Relaxed structures from a DFT study of W on Ir's site at the 1/2⟨110⟩ edge dislocation in Ir (Fm-3m)

They can include metastable forms and reference structures, such as a clean host or a free molecule. Learned potentials proposed many of the starting structures, and made any amorphous part.

The defect in the dipole's cell (Ir743W), relaxed in PBEsol with the first 506 atoms held:
744
Lattice="42.242 0 0 0.0701 26.5451 2.3458 0 0 9.383" pbc="T T T"
Ir 19.674 1.133 0.743
Ir 2.668 1.22 0.73
Ir 16.853 1.278 0.72
Ir 5.489 1.352 0.706
Ir 8.315 1.439 0.677
Ir 11.181 1.449 0.669
Ir 14.026 1.4 0.69
Ir 28.224 7.383 0.734
Ir 30.926 7.353 0.733
Ir 33.63 7.372 0.733
Ir 36.332 7.435 0.734
Ir 25.526 7.457 0.736
Ir 39.026 7.532 0.736
Ir 22.84 7.565 0.741
Ir 41.702 7.654 0.747
Ir 39.303 0.955 0.769
Ir 42.103 1.085 0.75
Ir 20.177 7.7 0.76
Ir 2.107 7.796 0.775
Ir 17.555 7.863 0.803
Ir 4.707 7.96 0.83
Ir 7.276 8.044 0.896
Ir 9.841 8.022 0.949
Ir 12.414 8.031 0.931
Ir 14.977 8.009 0.867
Ir 6.8 3.602 1.431
Ir 9.733 3.622 1.377
Ir 12.665 3.618 1.392
Ir 37.836 3.08 1.538
Ir 21.181 3.238 1.515
Ir 40.616 3.198 1.523
Ir 1.162 3.329 1.503
Ir 18.383 3.382 1.49
Ir 3.962 3.468 1.474
Ir 15.565 3.534 1.456
Ir 26.924 9.634 1.507
Ir 29.598 9.582 1.502
Ir 32.273 9.576 1.502
Ir 34.949 9.616 1.505
Ir 24.257 9.728 1.515
Ir 37.622 9.698 1.511
Ir 40.283 9.813 1.522
Ir 0.686 9.95 1.541
Ir 21.604 9.854 1.529
Ir 40.096 16.521 1.542
Ir 35.063 2.984 1.55
Ir 18.97 10.005 1.554
Ir 3.313 10.1 1.57
Ir 5.931 10.223 1.606
Ir 13.737 10.248 1.623
Ir 16.351 10.158 1.589
Ir 8.541 10.271 1.633
Ir 11.137 10.272 1.638
Ir 0.492 16.664 1.564
Ir 3.149 16.787 1.577
Ir 16.514 16.827 1.579
Ir 5.818 16.881 1.584
Ir 8.494 16.936 1.588
Ir 11.169 16.945 1.59
Ir 13.844 16.908 1.586
Ir 8.284 5.759 2.011
Ir 11.192 5.761 1.983
Ir 14.15 5.728 2.069
Ir 17.116 5.632 2.23
Ir 5.264 5.703 2.182
Ir 30.916 5.138 2.314
Ir 25.435 5.249 2.306
Ir 28.178 5.171 2.312
Ir 33.652 5.159 2.313
Ir 36.393 5.227 2.308
Ir 39.138 5.327 2.3
Ir 22.684 5.359 2.296
Ir 41.892 5.447 2.288
Ir 19.923 5.49 2.277
Ir 2.424 5.579 2.26
Ir 36.253 11.873 2.282
Ir 38.904 11.98 2.296
Ir 41.544 12.115 2.315
Ir 20.355 12.164 2.323
Ir 1.937 12.261 2.339
Ir 41.312 18.822 2.337
Ir 40.864 25.39 2.347
Ir 1.424 25.523 2.329
Ir 4.221 25.648 2.309
Ir 18.241 25.573 2.321
Ir 7.017 25.749 2.291
Ir 15.44 25.696 2.301
Ir 9.823 25.798 2.282
Ir 12.638 25.779 2.285
Ir 17.726 12.317 2.352
Ir 4.569 12.395 2.368
Ir 15.094 12.433 2.383
Ir 7.204 12.476 2.398
Ir 9.835 12.503 2.415
Ir 12.462 12.49 2.409
Ir 1.739 18.95 2.353
Ir 4.428 19.056 2.357
Ir 7.128 19.131 2.358
Ir 15.235 19.091 2.356
Ir 9.832 19.166 2.358
Ir 12.534 19.152 2.358
Ir 38.052 25.254 2.368
Ir 6.901 1.404 3.036
Ir 12.611 1.437 3.022
Ir 9.741 1.451 3.015
Ir 37.904 0.892 3.124
Ir 40.702 1.019 3.105
Ir 1.263 1.153 3.086
Ir 18.266 1.205 3.077
Ir 4.078 1.289 3.065
Ir 15.44 1.345 3.052
Ir 26.874 7.415 3.08
Ir 29.575 7.362 3.079
Ir 32.278 7.357 3.079
Ir 34.981 7.399 3.079
Ir 24.181 7.507 3.083
Ir 37.68 7.48 3.08
Ir 21.505 7.63 3.094
Ir 40.367 7.59 3.086
Ir 0.788 7.722 3.104
Ir 18.86 7.777 3.123
Ir 3.413 7.877 3.145
Ir 37.529 14.145 3.074
Ir 40.161 14.284 3.102
Ir 0.554 14.429 3.126
Ir 19.109 14.479 3.132
Ir 3.196 14.561 3.144
Ir 16.465 14.604 3.149
Ir 0.226 21.094 3.146
Ir 2.979 21.211 3.135
Ir 5.723 21.307 3.128
Ir 13.938 21.339 3.125
Ir 16.682 21.254 3.132
Ir 8.463 21.368 3.123
Ir 11.2 21.38 3.123
Ir 16.264 7.949 3.179
Ir 5.994 8.019 3.209
Ir 13.695 8.034 3.247
Ir 5.849 14.661 3.157
Ir 8.505 14.715 3.168
Ir 11.159 14.723 3.171
Ir 13.813 14.687 3.163
Ir 39.701 20.963 3.17
Ir 8.557 8.041 3.273
Ir 11.129 8.018 3.297
Ir 8.262 3.624 3.741
Ir 11.193 3.619 3.722
Ir 19.783 3.308 3.849
Ir 2.56 3.398 3.836
Ir 5.374 3.54 3.803
Ir 16.979 3.456 3.82
Ir 14.134 3.597 3.773
Ir 28.261 9.602 3.85
Ir 30.936 9.573 3.847
Ir 33.611 9.59 3.849
Ir 36.449 3.028 3.89
Ir 39.225 3.137 3.877
Ir 42.009 3.262 3.859
Ir 25.59 9.676 3.856
Ir 36.286 9.652 3.853
Ir 22.928 9.787 3.867
Ir 38.954 9.752 3.861
Ir 20.285 9.927 3.886
Ir 41.608 9.879 3.876
Ir 2.001 10.024 3.9
Ir 17.659 10.085 3.916
Ir 4.623 10.17 3.934
Ir 38.783 16.446 3.872
Ir 41.413 16.594 3.9
Ir 1.818 16.728 3.917
Ir 4.482 16.838 3.927
Ir 17.845 16.773 3.92
Ir 7.156 16.914 3.933
Ir 9.832 16.946 3.935
Ir 12.507 16.933 3.934
Ir 15.18 16.873 3.929
Ir 40.962 23.214 3.93
Ir 1.507 23.342 3.911
Ir 4.286 23.459 3.897
Ir 7.058 23.548 3.886
Ir 15.374 23.501 3.892
Ir 9.83 23.593 3.882
Ir 12.601 23.575 3.884
Ir 15.043 10.213 3.953
Ir 7.238 10.257 3.968
Ir 9.84 10.274 3.984
Ir 12.435 10.265 3.979
Ir 9.744 5.763 4.33
Ir 6.777 5.737 4.43
Ir 12.648 5.752 4.35
Ir 15.676 5.691 4.517
Ir 24.061 5.301 4.647
Ir 37.765 5.274 4.65
Ir 21.305 5.423 4.634
Ir 40.514 5.385 4.641
Ir 1.031 5.513 4.623
Ir 3.833 5.646 4.58
Ir 18.526 5.561 4.604
Ir 34.925 11.836 4.621
Ir 37.58 11.921 4.634
Ir 5.619 25.703 4.646
Ir 14.04 25.745 4.637
Ir 8.418 25.781 4.63
Ir 11.232 25.798 4.628
Ir 29.547 5.148 4.66
Ir 32.284 5.142 4.66
Ir 26.807 5.205 4.655
Ir 35.022 5.188 4.657
Ir 40.225 12.045 4.651
Ir 0.62 12.187 4.672
Ir 19.04 12.241 4.683
Ir 3.253 12.332 4.699
Ir 5.886 12.443 4.729
Ir 16.41 12.382 4.713
Ir 13.778 12.468 4.744
Ir 39.99 18.75 4.668
Ir 0.401 18.888 4.692
Ir 3.081 19.006 4.701
Ir 16.582 19.046 4.701
Ir 5.777 19.098 4.703
Ir 13.885 19.127 4.703
Ir 8.48 19.154 4.704
Ir 11.183 19.165 4.704
Ir 39.46 25.323 4.703
Ir 42.266 25.457 4.684
Ir 2.823 25.587 4.665
Ir 16.84 25.638 4.656
Ir 8.52 12.495 4.755
Ir 11.148 12.501 4.761
Ir 19.675 1.132 5.434
Ir 42.103 1.085 5.442
Ir 2.668 1.22 5.422
Ir 16.853 1.279 5.411
Ir 5.489 1.353 5.398
Ir 8.315 1.439 5.369
Ir 11.181 1.449 5.36
Ir 14.027 1.4 5.381
Ir 28.224 7.383 5.425
Ir 30.926 7.353 5.424
Ir 33.63 7.372 5.425
Ir 36.332 7.435 5.425
Ir 25.526 7.457 5.427
Ir 39.026 7.532 5.428
Ir 22.84 7.565 5.433
Ir 41.702 7.653 5.439
Ir 38.845 14.211 5.434
Ir 39.303 0.955 5.46
Ir 20.177 7.7 5.451
Ir 2.107 7.796 5.467
Ir 17.555 7.863 5.494
Ir 4.706 7.96 5.521
Ir 41.478 14.357 5.46
Ir 1.874 14.498 5.481
Ir 17.789 14.546 5.487
Ir 4.521 14.617 5.497
Ir 7.177 14.694 5.509
Ir 9.832 14.725 5.517
Ir 12.485 14.711 5.514
Ir 15.139 14.652 5.502
Ir 41.089 21.03 5.501
Ir 1.604 21.155 5.486
Ir 4.352 21.263 5.477
Ir 7.094 21.343 5.471
Ir 15.309 21.3 5.474
Ir 9.832 21.38 5.468
Ir 12.568 21.366 5.469
Ir 7.276 8.044 5.588
Ir 9.841 8.022 5.641
Ir 12.414 8.031 5.622
Ir 14.977 8.009 5.559
Ir 15.564 3.534 6.148
Ir 6.8 3.602 6.122
Ir 9.733 3.622 6.068
Ir 12.665 3.618 6.084
Ir 35.063 2.984 6.241
Ir 37.836 3.08 6.229
Ir 21.181 3.238 6.207
Ir 40.616 3.198 6.214
Ir 1.162 3.329 6.194
Ir 18.384 3.381 6.181
Ir 3.962 3.468 6.166
Ir 26.924 9.634 6.198
Ir 29.598 9.582 6.194
Ir 32.273 9.576 6.193
Ir 34.949 9.616 6.197
Ir 24.257 9.728 6.206
Ir 37.622 9.698 6.203
Ir 40.283 9.813 6.213
Ir 0.686 9.95 6.232
Ir 21.604 9.854 6.221
Ir 18.97 10.005 6.245
Ir 40.096 16.521 6.234
Ir 2.897 23.403 6.249
Ir 16.763 23.449 6.244
Ir 5.673 23.508 6.236
Ir 13.988 23.544 6.232
Ir 8.444 23.577 6.229
Ir 11.215 23.592 6.228
Ir 3.313 10.1 6.262
Ir 5.931 10.223 6.298
Ir 13.737 10.248 6.314
Ir 16.351 10.158 6.28
Ir 8.541 10.271 6.324
Ir 11.137 10.272 6.33
Ir 0.492 16.664 6.256
Ir 3.149 16.787 6.269
Ir 16.514 16.827 6.271
Ir 5.818 16.881 6.276
Ir 8.494 16.936 6.28
Ir 11.169 16.945 6.281
Ir 13.844 16.908 6.277
Ir 39.565 23.145 6.288
Ir 0.115 23.28 6.266
Ir 8.284 5.759 6.702
Ir 11.192 5.761 6.675
Ir 14.15 5.728 6.76
Ir 17.116 5.632 6.922
Ir 5.264 5.703 6.873
Ir 30.916 5.138 7.006
Ir 25.435 5.249 6.998
Ir 28.178 5.17 7.004
Ir 33.652 5.159 7.005
Ir 36.393 5.227 7
Ir 39.138 5.327 6.992
Ir 22.684 5.359 6.987
Ir 41.892 5.447 6.98
Ir 19.923 5.49 6.968
Ir 2.424 5.579 6.952
Ir 36.253 11.873 6.973
Ir 38.904 11.98 6.988
Ir 41.544 12.115 7.006
Ir 20.355 12.164 7.015
Ir 1.936 12.261 7.031
Ir 17.726 12.317 7.043
Ir 41.312 18.822 7.029
Ir 1.739 18.95 7.044
Ir 4.428 19.056 7.048
Ir 7.128 19.131 7.049
Ir 15.235 19.091 7.048
Ir 9.832 19.166 7.05
Ir 12.534 19.152 7.049
Ir 40.864 25.39 7.039
Ir 1.424 25.523 7.02
Ir 4.221 25.648 7.001
Ir 18.241 25.573 7.013
Ir 7.017 25.749 6.983
Ir 15.441 25.696 6.992
Ir 9.823 25.798 6.973
Ir 12.638 25.779 6.977
Ir 4.569 12.395 7.059
Ir 15.094 12.433 7.075
Ir 7.204 12.476 7.089
Ir 9.835 12.503 7.106
Ir 12.462 12.49 7.101
Ir 38.052 25.254 7.06
Ir 15.44 1.345 7.743
Ir 6.901 1.405 7.728
Ir 12.611 1.437 7.714
Ir 9.741 1.451 7.706
Ir 37.904 0.892 7.816
Ir 40.702 1.019 7.797
Ir 1.264 1.153 7.778
Ir 18.266 1.205 7.769
Ir 4.078 1.289 7.756
Ir 26.874 7.415 7.772
Ir 29.575 7.362 7.77
Ir 32.278 7.357 7.77
Ir 34.981 7.399 7.771
Ir 24.181 7.507 7.775
Ir 37.68 7.48 7.772
Ir 21.505 7.63 7.786
Ir 40.367 7.59 7.777
Ir 0.788 7.722 7.796
Ir 18.86 7.777 7.815
Ir 3.413 7.877 7.837
Ir 37.529 14.145 7.766
Ir 40.161 14.284 7.794
Ir 0.554 14.429 7.817
Ir 19.109 14.479 7.824
Ir 3.196 14.561 7.835
Ir 16.465 14.604 7.841
Ir 5.849 14.661 7.849
Ir 0.226 21.094 7.838
Ir 2.979 21.211 7.827
Ir 5.723 21.307 7.819
Ir 13.938 21.339 7.817
Ir 16.682 21.254 7.824
Ir 8.463 21.368 7.815
Ir 11.2 21.38 7.814
Ir 16.264 7.949 7.87
Ir 5.994 8.019 7.9
Ir 13.695 8.034 7.938
Ir 8.505 14.715 7.86
Ir 11.159 14.723 7.863
Ir 13.813 14.687 7.855
Ir 39.701 20.963 7.862
Ir 8.558 8.041 7.964
Ir 11.129 8.018 7.988
Ir 8.262 3.625 8.433
Ir 11.194 3.619 8.413
Ir 19.783 3.308 8.541
Ir 2.56 3.398 8.527
Ir 5.374 3.54 8.494
Ir 16.979 3.456 8.511
Ir 14.134 3.597 8.465
Ir 28.261 9.602 8.542
Ir 30.935 9.573 8.539
Ir 33.611 9.59 8.54
Ir 25.59 9.676 8.547
Ir 36.286 9.652 8.545
Ir 36.449 3.028 8.582
Ir 39.225 3.137 8.568
Ir 42.009 3.262 8.551
Ir 22.928 9.787 8.558
Ir 38.954 9.752 8.553
Ir 20.285 9.927 8.577
Ir 41.608 9.879 8.567
Ir 2.001 10.024 8.591
Ir 17.659 10.085 8.608
Ir 4.623 10.17 8.625
Ir 15.043 10.213 8.644
Ir 38.783 16.446 8.564
Ir 41.413 16.594 8.592
Ir 1.818 16.728 8.609
Ir 4.482 16.838 8.619
Ir 17.845 16.773 8.612
Ir 7.156 16.914 8.624
Ir 9.832 16.946 8.627
Ir 12.507 16.933 8.625
Ir 15.18 16.873 8.62
Ir 40.962 23.214 8.622
Ir 1.507 23.342 8.603
Ir 4.286 23.459 8.588
Ir 7.058 23.548 8.577
Ir 15.374 23.501 8.583
Ir 9.83 23.593 8.574
Ir 12.601 23.575 8.575
Ir 7.238 10.257 8.659
Ir 9.84 10.274 8.675
Ir 12.435 10.265 8.671
Ir 9.744 5.764 9.022
Ir 12.648 5.752 9.041
Ir 6.776 5.737 9.122
Ir 15.676 5.691 9.209
Ir 26.807 5.205 9.347
Ir 35.022 5.188 9.348
Ir 24.061 5.301 9.339
Ir 37.765 5.274 9.342
Ir 21.305 5.423 9.326
Ir 40.515 5.385 9.332
Ir 1.031 5.513 9.315
Ir 3.833 5.646 9.271
Ir 18.526 5.561 9.295
Ir 34.925 11.836 9.313
Ir 37.58 11.921 9.326
Ir 40.225 12.045 9.342
Ir 16.84 25.638 9.348
Ir 5.619 25.703 9.337
Ir 14.04 25.745 9.329
Ir 8.418 25.781 9.322
Ir 11.232 25.798 9.319
Ir 29.547 5.148 9.351
Ir 32.284 5.142 9.352
Ir 0.62 12.187 9.363
Ir 19.04 12.241 9.374
Ir 3.253 12.332 9.39
Ir 5.886 12.443 9.421
Ir 16.41 12.382 9.404
Ir 8.52 12.495 9.446
Ir 13.777 12.468 9.436
Ir 39.99 18.75 9.36
Ir 0.401 18.888 9.384
Ir 3.081 19.006 9.393
Ir 16.582 19.046 9.392
Ir 5.777 19.098 9.395
Ir 13.885 19.127 9.395
Ir 8.48 19.154 9.395
Ir 11.183 19.165 9.395
Ir 39.46 25.323 9.395
Ir 42.266 25.457 9.375
Ir 2.823 25.587 9.356
Ir 11.148 12.501 9.452
Ir 38.845 14.211 10.126
Ir 41.478 14.357 10.152
Ir 1.874 14.498 10.172
Ir 17.789 14.546 10.179
Ir 4.521 14.617 10.188
Ir 7.177 14.694 10.201
Ir 9.832 14.725 10.209
Ir 12.485 14.711 10.206
Ir 15.139 14.652 10.194
Ir 41.089 21.03 10.192
Ir 1.604 21.155 10.178
Ir 4.352 21.263 10.168
Ir 7.094 21.343 10.162
Ir 15.309 21.3 10.166
Ir 9.832 21.38 10.16
Ir 12.568 21.366 10.161
Ir 2.897 23.403 10.941
Ir 16.763 23.449 10.936
Ir 5.673 23.508 10.928
Ir 13.988 23.544 10.924
Ir 8.444 23.577 10.92
Ir 11.215 23.592 10.92
Ir 39.565 23.145 10.979
Ir 0.115 23.28 10.957
Ir 30.9 0.722 0.809
Ir 33.712 0.75 0.806
Ir 28.088 0.76 0.805
Ir 36.509 0.836 0.789
Ir 25.29 0.858 0.783
Ir 22.486 0.989 0.764
Ir 26.748 3.002 1.549
Ir 23.97 3.108 1.534
Ir 29.655 16.235 1.455
Ir 32.249 16.248 1.453
Ir 27.046 16.29 1.477
Ir 34.855 16.273 1.472
Ir 24.431 16.402 1.512
Ir 37.472 16.373 1.508
Ir 21.809 16.564 1.545
Ir 29.521 2.938 1.556
Ir 32.293 2.933 1.555
Ir 19.171 16.71 1.567
Ir 28.378 18.511 2.131
Ir 30.951 18.496 2.129
Ir 25.814 18.538 2.244
Ir 33.524 18.474 2.17
Ir 36.091 18.518 2.239
Ir 28.288 11.823 2.271
Ir 30.942 11.795 2.264
Ir 33.596 11.813 2.27
Ir 25.635 11.898 2.284
Ir 22.988 12.015 2.3
Ir 23.228 18.711 2.304
Ir 38.679 18.671 2.3
Ir 20.594 18.866 2.338
Ir 21.051 25.432 2.344
Ir 17.923 18.993 2.352
Ir 26.702 25.146 2.396
Ir 29.53 25.081 2.424
Ir 32.403 25.071 2.42
Ir 35.235 25.134 2.398
Ir 23.874 25.281 2.366
Ir 29.633 14.028 3.026
Ir 32.26 14.021 3.023
Ir 27.002 14.075 3.045
Ir 34.893 14.055 3.043
Ir 26.688 0.806 3.141
Ir 35.113 0.786 3.143
Ir 23.888 0.921 3.12
Ir 21.08 1.061 3.099
Ir 24.368 14.173 3.077
Ir 21.74 14.328 3.108
Ir 19.433 21.139 3.143
Ir 29.494 0.734 3.153
Ir 32.31 0.729 3.157
Ir 36.884 20.835 3.231
Ir 25.067 20.865 3.249
Ir 22.186 21.001 3.164
W 28.074 20.747 3.42
Ir 33.934 20.766 3.391
Ir 30.919 20.762 3.453
Ir 25.741 16.333 3.837
Ir 28.351 16.275 3.809
Ir 30.945 16.258 3.795
Ir 33.548 16.254 3.805
Ir 36.162 16.313 3.836
Ir 30.909 2.928 3.902
Ir 33.676 2.948 3.898
Ir 28.135 2.961 3.901
Ir 25.358 3.052 3.888
Ir 22.581 3.166 3.87
Ir 23.122 16.483 3.875
Ir 20.493 16.64 3.903
Ir 20.946 23.258 3.927
Ir 18.156 23.391 3.906
Ir 26.625 22.933 3.996
Ir 35.351 22.943 3.996
Ir 23.753 23.101 3.954
Ir 38.166 23.077 3.957
Ir 29.446 22.898 4.051
Ir 32.43 22.881 4.051
Ir 32.237 18.495 4.48
Ir 29.655 18.551 4.47
Ir 29.615 11.804 4.611
Ir 32.269 11.798 4.611
Ir 26.962 11.855 4.622
Ir 24.31 11.95 4.637
Ir 27.083 18.498 4.557
Ir 34.805 18.481 4.55
Ir 24.521 18.614 4.615
Ir 37.38 18.587 4.618
Ir 21.67 12.087 4.657
Ir 21.916 18.794 4.669
Ir 19.261 18.932 4.692
Ir 25.263 25.229 4.726
Ir 36.646 25.191 4.727
Ir 22.46 25.358 4.699
Ir 19.644 25.504 4.678
Ir 28.109 25.114 4.763
Ir 31.004 25.089 4.774
Ir 33.82 25.089 4.756
Ir 28.32 14.044 5.377
Ir 30.946 14.02 5.366
Ir 33.575 14.032 5.376
Ir 25.684 14.114 5.407
Ir 36.211 14.092 5.404
Ir 23.055 14.249 5.439
Ir 30.902 0.726 5.505
Ir 28.089 0.761 5.495
Ir 33.713 0.751 5.499
Ir 36.508 0.835 5.48
Ir 25.286 0.86 5.478
Ir 22.485 0.989 5.457
Ir 20.425 14.404 5.466
Ir 23.6 20.928 5.523
Ir 38.299 20.896 5.536
Ir 20.811 21.075 5.501
Ir 18.057 21.2 5.483
Ir 26.582 20.82 5.678
Ir 35.401 20.794 5.666
Ir 29.477 20.783 5.79
Ir 32.408 20.756 5.78
Ir 32.246 16.249 6.142
Ir 29.652 16.259 6.144
Ir 29.521 2.939 6.247
Ir 32.294 2.933 6.248
Ir 26.748 3.003 6.24
Ir 23.969 3.108 6.227
Ir 27.048 16.274 6.176
Ir 34.853 16.273 6.164
Ir 24.433 16.404 6.202
Ir 37.471 16.373 6.2
Ir 21.81 16.565 6.237
Ir 19.171 16.71 6.259
Ir 25.164 23.023 6.308
Ir 36.762 23.005 6.32
Ir 22.351 23.183 6.285
Ir 19.548 23.327 6.262
Ir 28.035 22.935 6.401
Ir 30.966 22.901 6.399
Ir 33.887 22.899 6.374
Ir 30.951 18.519 6.809
Ir 25.817 18.548 6.922
Ir 28.379 18.481 6.859
Ir 33.524 18.476 6.86
Ir 36.091 18.518 6.93
Ir 28.289 11.823 6.962
Ir 30.942 11.795 6.955
Ir 33.596 11.811 6.962
Ir 25.635 11.896 6.975
Ir 22.989 12.015 6.992
Ir 23.232 18.714 6.996
Ir 38.678 18.672 6.992
Ir 20.595 18.867 7.029
Ir 17.925 18.994 7.044
Ir 21.051 25.432 7.033
Ir 29.545 25.083 7.109
Ir 32.4 25.073 7.116
Ir 35.233 25.132 7.085
Ir 26.686 25.152 7.085
Ir 23.872 25.281 7.059
Ir 29.634 14.027 7.715
Ir 32.26 14.022 7.713
Ir 27.002 14.07 7.738
Ir 34.893 14.054 7.735
Ir 29.493 0.736 7.848
Ir 32.309 0.729 7.848
Ir 26.687 0.804 7.834
Ir 35.112 0.788 7.836
Ir 23.889 0.92 7.813
Ir 21.082 1.06 7.791
Ir 24.369 14.176 7.769
Ir 21.741 14.328 7.799
Ir 19.433 21.14 7.835
Ir 24.973 20.85 7.907
Ir 36.886 20.834 7.922
Ir 22.199 21.005 7.861
Ir 28.064 20.781 8.106
Ir 33.864 20.767 8.103
Ir 31.007 20.758 8.152
Ir 25.739 16.338 8.53
Ir 28.353 16.265 8.502
Ir 30.951 16.253 8.488
Ir 33.549 16.253 8.495
Ir 36.162 16.313 8.527
Ir 30.907 2.928 8.593
Ir 28.134 2.965 8.591
Ir 33.679 2.953 8.591
Ir 25.36 3.051 8.579
Ir 22.577 3.17 8.563
Ir 23.123 16.484 8.567
Ir 20.493 16.641 8.595
Ir 38.168 23.076 8.649
Ir 20.946 23.256 8.618
Ir 18.155 23.39 8.598
Ir 26.575 22.942 8.689
Ir 35.338 22.936 8.684
Ir 23.754 23.109 8.652
Ir 29.515 22.904 8.752
Ir 32.42 22.908 8.757
Ir 27.097 18.499 9.229
Ir 29.668 18.506 9.169
Ir 32.242 18.496 9.18
Ir 34.807 18.478 9.24
Ir 29.615 11.804 9.302
Ir 32.268 11.8 9.303
Ir 26.961 11.854 9.313
Ir 24.31 11.951 9.329
Ir 21.67 12.087 9.348
Ir 24.528 18.617 9.313
Ir 37.38 18.588 9.309
Ir 21.918 18.792 9.362
Ir 19.263 18.933 9.385
Ir 28.113 25.119 9.429
Ir 33.826 25.096 9.449
Ir 25.289 25.208 9.419
Ir 36.641 25.188 9.417
Ir 22.455 25.36 9.392
Ir 19.647 25.503 9.369
Ir 30.965 25.076 9.468
Ir 28.318 14.041 10.07
Ir 30.948 14.019 10.058
Ir 33.576 14.031 10.067
Ir 25.684 14.115 10.098
Ir 36.211 14.092 10.096
Ir 23.054 14.248 10.13
Ir 20.425 14.405 10.158
Ir 23.624 20.929 10.236
Ir 38.299 20.897 10.229
Ir 20.814 21.073 10.188
Ir 18.057 21.2 10.174
Ir 35.41 20.794 10.342
Ir 26.544 20.807 10.369
Ir 29.507 20.763 10.484
Ir 32.407 20.756 10.502
Ir 25.17 23.023 11.015
Ir 36.761 23.007 11.009
Ir 22.35 23.181 10.979
Ir 19.55 23.326 10.953
Ir 28.033 22.894 11.08
Ir 30.958 22.903 11.11
Ir 33.899 22.9 11.067
